Relaxed structures from a DFT study of H2 adsorbed on Rh(111) precovered with 7.0 Cl per nm²

They can include metastable forms and reference structures, such as a clean host or a free molecule. Learned potentials proposed many of the starting structures, and made any amorphous part.

A slab (Cl7H2Rh64), relaxed in rev-vdW-DF2 with the first 32 atoms held:
73
Lattice="10.7803 0 0 -5.3901 9.336 0 0 0 22.5" pbc="T T F"
Rh 0 1.556 6
Rh 2.695 1.556 6
Rh 5.39 1.556 6
Rh 8.085 1.556 6
Rh -1.347 3.89 6
Rh 1.347 3.89 6
Rh 4.043 3.89 6
Rh 6.738 3.89 6
Rh -2.695 6.224 6
Rh 0 6.224 6
Rh 2.695 6.224 6
Rh 5.39 6.224 6
Rh -4.043 8.558 6
Rh -1.348 8.558 6
Rh 1.348 8.558 6
Rh 4.043 8.558 6
Rh 1.347 0.778 8.2
Rh 4.043 0.778 8.2
Rh 6.738 0.778 8.2
Rh 9.433 0.778 8.2
Rh 0 3.112 8.2
Rh 2.695 3.112 8.2
Rh 5.39 3.112 8.2
Rh 8.085 3.112 8.2
Rh -1.347 5.446 8.2
Rh 1.347 5.446 8.2
Rh 4.043 5.446 8.2
Rh 6.738 5.446 8.2
Rh -2.695 7.78 8.2
Rh 0 7.78 8.2
Rh 2.695 7.78 8.2
Rh 5.39 7.78 8.2
Rh 0.006 0 10.398
Rh 2.682 0.017 10.37
Rh 1.334 2.332 10.365
Rh 4.049 2.33 10.367
Rh 6.74 2.346 10.377
Rh 9.419 2.331 10.404
Rh 0.012 4.661 10.37
Rh 2.69 4.681 10.365
Rh 5.369 4.67 10.37
Rh 8.082 4.669 10.36
Rh -1.35 7.004 10.36
Rh 1.343 7.016 10.405
Rh 4.045 6.997 10.398
Rh 6.735 7.003 10.39
Rh -0.009 9.328 10.377
Rh 2.702 9.332 10.375
Rh 2.686 1.554 12.521
Rh 5.377 1.563 12.522
Rh -1.352 3.871 12.542
Rh 1.338 3.895 12.521
Rh 4.039 3.899 12.521
Rh -2.699 6.226 12.503
Rh 0.014 6.237 12.542
Rh -0.038 1.57 12.579
Rh 8.083 1.589 12.551
Rh 6.704 3.902 12.563
Rh 2.664 6.25 12.58
Rh 5.377 6.212 12.562
Rh 1.318 8.543 12.551
Rh 4.06 8.548 12.597
Rh -4.039 8.576 12.562
Rh -1.375 8.581 12.563
H 3.862 8.161 14.286
H 4.298 8.91 14.287
Cl 6.653 0.826 14.407
Cl 2.713 3.101 14.385
Cl -1.302 5.42 14.392
Cl 5.994 5.037 14.549
Cl -2.713 8.629 14.548
Cl -0.395 1.831 14.845
Cl 2.264 6.426 14.847

A slab (Cl7H2Rh64), relaxed in rev-vdW-DF2 with the first 32 atoms held:
73
Lattice="10.7803 0 0 -5.3901 9.336 0 0 0 22.5" pbc="T T F"
Rh 0 1.556 6
Rh 2.695 1.556 6
Rh 5.39 1.556 6
Rh 8.085 1.556 6
Rh -1.347 3.89 6
Rh 1.347 3.89 6
Rh 4.043 3.89 6
Rh 6.738 3.89 6
Rh -2.695 6.224 6
Rh 0 6.224 6
Rh 2.695 6.224 6
Rh 5.39 6.224 6
Rh -4.043 8.558 6
Rh -1.348 8.558 6
Rh 1.348 8.558 6
Rh 4.043 8.558 6
Rh 1.347 0.778 8.2
Rh 4.043 0.778 8.2
Rh 6.738 0.778 8.2
Rh 9.433 0.778 8.2
Rh 0 3.112 8.2
Rh 2.695 3.112 8.2
Rh 5.39 3.112 8.2
Rh 8.085 3.112 8.2
Rh -1.347 5.446 8.2
Rh 1.347 5.446 8.2
Rh 4.043 5.446 8.2
Rh 6.738 5.446 8.2
Rh -2.695 7.78 8.2
Rh 0 7.78 8.2
Rh 2.695 7.78 8.2
Rh 5.39 7.78 8.2
Rh -0.006 0.01 10.382
Rh 5.38 0.014 10.393
Rh 1.345 2.33 10.367
Rh 6.734 2.335 10.371
Rh 9.422 2.34 10.353
Rh 4.04 2.35 10.383
Rh -0.009 4.691 10.371
Rh 2.692 4.664 10.367
Rh 5.395 4.686 10.392
Rh 8.088 4.654 10.401
Rh -1.351 7.02 10.386
Rh 1.347 7.005 10.368
Rh 4.043 7.016 10.381
Rh 6.739 6.995 10.372
Rh -2.705 9.326 10.38
Rh 2.685 9.325 10.382
Rh 2.682 1.546 12.547
Rh 8.075 1.541 12.535
Rh 0.005 1.558 12.516
Rh 5.412 1.586 12.547
Rh -1.353 3.899 12.536
Rh 1.358 3.887 12.515
Rh 0.007 6.236 12.535
Rh 2.695 6.207 12.538
Rh 5.414 6.236 12.541
Rh -4.059 8.552 12.545
Rh 4.007 3.913 12.55
Rh 6.756 3.874 12.556
Rh -2.672 6.201 12.615
Rh 1.335 8.531 12.555
Rh -1.389 8.587 12.558
Rh 3.997 8.577 12.562
H -2.711 5.653 14.24
H -2.438 6.493 14.293
Cl -0.009 3.144 14.406
Cl 3.229 5.035 14.544
Cl 0.474 7.394 14.549
Cl 5.77 7.536 14.527
Cl 8.606 0.426 14.556
Cl 3.278 0.499 14.563
Cl 5.994 2.831 14.55

A slab (Cl7H2Rh64), relaxed in rev-vdW-DF2 with the first 32 atoms held:
73
Lattice="10.7803 0 0 -5.3901 9.336 0 0 0 22.5" pbc="T T F"
Rh 0 1.556 6
Rh 2.695 1.556 6
Rh 5.39 1.556 6
Rh 8.085 1.556 6
Rh -1.347 3.89 6
Rh 1.347 3.89 6
Rh 4.043 3.89 6
Rh 6.738 3.89 6
Rh -2.695 6.224 6
Rh 0 6.224 6
Rh 2.695 6.224 6
Rh 5.39 6.224 6
Rh -4.043 8.558 6
Rh -1.348 8.558 6
Rh 1.348 8.558 6
Rh 4.043 8.558 6
Rh 1.347 0.778 8.2
Rh 4.043 0.778 8.2
Rh 6.738 0.778 8.2
Rh 9.433 0.778 8.2
Rh 0 3.112 8.2
Rh 2.695 3.112 8.2
Rh 5.39 3.112 8.2
Rh 8.085 3.112 8.2
Rh -1.347 5.446 8.2
Rh 1.347 5.446 8.2
Rh 4.043 5.446 8.2
Rh 6.738 5.446 8.2
Rh -2.695 7.78 8.2
Rh 0 7.78 8.2
Rh 2.695 7.78 8.2
Rh 5.39 7.78 8.2
Rh 5.387 0.008 10.398
Rh 8.081 0.007 10.405
Rh 1.345 2.343 10.369
Rh 4.03 2.323 10.371
Rh 6.736 2.334 10.392
Rh 9.437 2.324 10.369
Rh -0.012 4.668 10.38
Rh 2.7 4.669 10.377
Rh 5.387 4.668 10.36
Rh 8.081 4.669 10.361
Rh -4.046 7.018 10.376
Rh -1.34 6.99 10.4
Rh 1.345 7.008 10.374
Rh 4.031 6.995 10.399
Rh -2.688 9.329 10.363
Rh 5.379 9.331 10.363
Rh -0.008 1.553 12.518
Rh 2.695 1.556 12.52
Rh 1.344 3.876 12.528
Rh 6.734 3.894 12.504
Rh -2.676 6.239 12.547
Rh 5.363 6.236 12.543
Rh -4.045 8.552 12.522
Rh 5.364 1.564 12.569
Rh 8.104 1.566 12.561
Rh -1.343 3.864 12.559
Rh 4.034 3.864 12.559
Rh -0.027 6.214 12.552
Rh 2.721 6.213 12.552
Rh -1.337 8.528 12.563
Rh 4.035 8.531 12.572
Rh 1.349 8.595 12.597
H 1.221 9.143 14.22
H 1.436 8.294 14.29
Cl 1.337 0.803 14.387
Cl 1.34 5.336 14.417
Cl 6.721 5.482 14.391
Cl 4.635 2.672 14.55
Cl 8.813 2.682 14.553
Cl -1.43 7.983 14.799
Cl 4.075 8.014 14.816

A slab (Cl7H2Rh64), relaxed in rev-vdW-DF2 with the first 32 atoms held:
73
Lattice="10.7803 0 0 -5.3901 9.336 0 0 0 22.5" pbc="T T F"
Rh 0 1.556 6
Rh 2.695 1.556 6
Rh 5.39 1.556 6
Rh 8.085 1.556 6
Rh -1.347 3.89 6
Rh 1.347 3.89 6
Rh 4.043 3.89 6
Rh 6.738 3.89 6
Rh -2.695 6.224 6
Rh 0 6.224 6
Rh 2.695 6.224 6
Rh 5.39 6.224 6
Rh -4.043 8.558 6
Rh -1.348 8.558 6
Rh 1.348 8.558 6
Rh 4.043 8.558 6
Rh 1.347 0.778 8.2
Rh 4.043 0.778 8.2
Rh 6.738 0.778 8.2
Rh 9.433 0.778 8.2
Rh 0 3.112 8.2
Rh 2.695 3.112 8.2
Rh 5.39 3.112 8.2
Rh 8.085 3.112 8.2
Rh -1.347 5.446 8.2
Rh 1.347 5.446 8.2
Rh 4.043 5.446 8.2
Rh 6.738 5.446 8.2
Rh -2.695 7.78 8.2
Rh 0 7.78 8.2
Rh 2.695 7.78 8.2
Rh 5.39 7.78 8.2
Rh 0.006 0.014 10.398
Rh 5.384 0.002 10.362
Rh 8.069 0 10.377
Rh 1.352 2.32 10.36
Rh 4.054 2.337 10.386
Rh 6.734 2.348 10.375
Rh 9.423 2.321 10.369
Rh -2.693 4.668 10.364
Rh 0.005 4.674 10.367
Rh 2.686 4.659 10.386
Rh 5.379 4.672 10.386
Rh -1.368 6.999 10.373
Rh 1.36 7.005 10.375
Rh 4.048 7.013 10.374
Rh 6.717 7.008 10.4
Rh -2.691 9.327 10.405
Rh -0.003 1.546 12.534
Rh 2.725 1.532 12.545
Rh 8.081 1.571 12.538
Rh -1.348 3.9 12.511
Rh 1.342 3.905 12.525
Rh 6.758 3.909 12.544
Rh -2.705 6.208 12.547
Rh 0.008 6.205 12.528
Rh 2.69 6.225 12.549
Rh 5.361 6.253 12.546
Rh -1.372 8.545 12.545
Rh 1.353 8.543 12.518
Rh 5.419 1.573 12.558
Rh 4.038 3.843 12.573
Rh -4.031 8.572 12.587
Rh 4.036 8.587 12.605
H 3.571 8.714 14.268
H 4.44 8.759 14.291
Cl -0.035 3.122 14.403
Cl -0.094 7.656 14.416
Cl 7.443 5.066 14.538
Cl 3.968 5.881 14.513
Cl 6.862 1.433 14.553
Cl 3.42 2.515 14.568
Cl -3.889 8.688 14.873

A slab (Cl7H2Rh64), relaxed in rev-vdW-DF2 with the first 32 atoms held:
73
Lattice="10.7803 0 0 -5.3901 9.336 0 0 0 22.5" pbc="T T F"
Rh 0 1.556 6
Rh 2.695 1.556 6
Rh 5.39 1.556 6
Rh 8.085 1.556 6
Rh -1.347 3.89 6
Rh 1.347 3.89 6
Rh 4.043 3.89 6
Rh 6.738 3.89 6
Rh -2.695 6.224 6
Rh 0 6.224 6
Rh 2.695 6.224 6
Rh 5.39 6.224 6
Rh -4.043 8.558 6
Rh -1.348 8.558 6
Rh 1.348 8.558 6
Rh 4.043 8.558 6
Rh 1.347 0.778 8.2
Rh 4.043 0.778 8.2
Rh 6.738 0.778 8.2
Rh 9.433 0.778 8.2
Rh 0 3.112 8.2
Rh 2.695 3.112 8.2
Rh 5.39 3.112 8.2
Rh 8.085 3.112 8.2
Rh -1.347 5.446 8.2
Rh 1.347 5.446 8.2
Rh 4.043 5.446 8.2
Rh 6.738 5.446 8.2
Rh -2.695 7.78 8.2
Rh 0 7.78 8.2
Rh 2.695 7.78 8.2
Rh 5.39 7.78 8.2
Rh 5.394 0.013 10.4
Rh 8.099 0.003 10.394
Rh 10.775 0.005 10.363
Rh -1.34 2.338 10.401
Rh 1.342 2.348 10.375
Rh 4.041 2.321 10.371
Rh 6.751 2.322 10.382
Rh -0.008 4.67 10.36
Rh 2.708 4.663 10.365
Rh 5.395 4.677 10.371
Rh 8.071 4.665 10.371
Rh -4.032 7.016 10.398
Rh -1.333 7.008 10.4
Rh 1.341 7.008 10.363
Rh 4.03 7.004 10.37
Rh -2.69 9.328 10.371
Rh 5.381 1.534 12.543
Rh -0.015 1.595 12.545
Rh 2.703 1.569 12.527
Rh 1.351 3.881 12.531
Rh 4.035 3.886 12.525
Rh 6.736 3.903 12.53
Rh -0.001 6.237 12.526
Rh 2.705 6.21 12.517
Rh -4.017 8.552 12.532
Rh 8.114 1.544 12.575
Rh -1.373 3.889 12.563
Rh -2.705 6.224 12.56
Rh 5.381 6.228 12.55
Rh -1.337 8.549 12.601
Rh 4.042 8.534 12.556
Rh 1.354 8.559 12.599
H 0.97 8.466 14.302
H 1.825 8.617 14.267
Cl 1.354 0.924 14.393
Cl 5.273 3.098 14.408
Cl 1.386 5.378 14.41
Cl -2.177 5.014 14.526
Cl 4.772 7.333 14.546
Cl 8.456 1.508 14.843
Cl -1.298 8.514 14.902

A slab (Cl7H2Rh64), relaxed in rev-vdW-DF2 with the first 32 atoms held:
73
Lattice="10.7803 0 0 -5.3901 9.336 0 0 0 22.5" pbc="T T F"
Rh 0 1.556 6
Rh 2.695 1.556 6
Rh 5.39 1.556 6
Rh 8.085 1.556 6
Rh -1.347 3.89 6
Rh 1.347 3.89 6
Rh 4.043 3.89 6
Rh 6.738 3.89 6
Rh -2.695 6.224 6
Rh 0 6.224 6
Rh 2.695 6.224 6
Rh 5.39 6.224 6
Rh -4.043 8.558 6
Rh -1.348 8.558 6
Rh 1.348 8.558 6
Rh 4.043 8.558 6
Rh 1.347 0.778 8.2
Rh 4.043 0.778 8.2
Rh 6.738 0.778 8.2
Rh 9.433 0.778 8.2
Rh 0 3.112 8.2
Rh 2.695 3.112 8.2
Rh 5.39 3.112 8.2
Rh 8.085 3.112 8.2
Rh -1.347 5.446 8.2
Rh 1.347 5.446 8.2
Rh 4.043 5.446 8.2
Rh 6.738 5.446 8.2
Rh -2.695 7.78 8.2
Rh 0 7.78 8.2
Rh 2.695 7.78 8.2
Rh 5.39 7.78 8.2
Rh 0.004 0.018 10.372
Rh 5.381 0.001 10.369
Rh 1.363 2.328 10.376
Rh 4.054 2.335 10.409
Rh 6.729 2.345 10.377
Rh 9.427 2.328 10.368
Rh -2.683 4.662 10.365
Rh 0.003 4.68 10.369
Rh 2.679 4.662 10.373
Rh 5.383 4.67 10.36
Rh -1.359 7.004 10.378
Rh 1.356 7.013 10.401
Rh 4.051 6.996 10.387
Rh 6.734 7.005 10.361
Rh -2.692 9.328 10.411
Rh 2.699 9.326 10.375
Rh -0.006 1.554 12.527
Rh 8.094 1.571 12.525
Rh -1.356 3.89 12.525
Rh 1.344 3.905 12.528
Rh 6.741 3.88 12.533
Rh -2.69 6.216 12.525
Rh 5.387 6.221 12.511
Rh 1.383 8.546 12.539
Rh 2.726 1.538 12.571
Rh 5.379 1.588 12.555
Rh 4.014 3.889 12.569
Rh -0.011 6.232 12.553
Rh 2.682 6.224 12.568
Rh -1.375 8.53 12.574
Rh -4.058 8.585 12.567
Rh 4.048 8.565 12.559
Cl 6.814 0.868 14.409
Cl -0.082 3.151 14.409
Cl 6.861 5.332 14.424
Cl 3.32 5.087 14.539
Cl 5.342 8.559 14.542
Cl -0.62 7.33 14.551
Cl 3.029 1.392 14.827
H 2.075 7.698 16.55
H 2.822 7.739 16.623
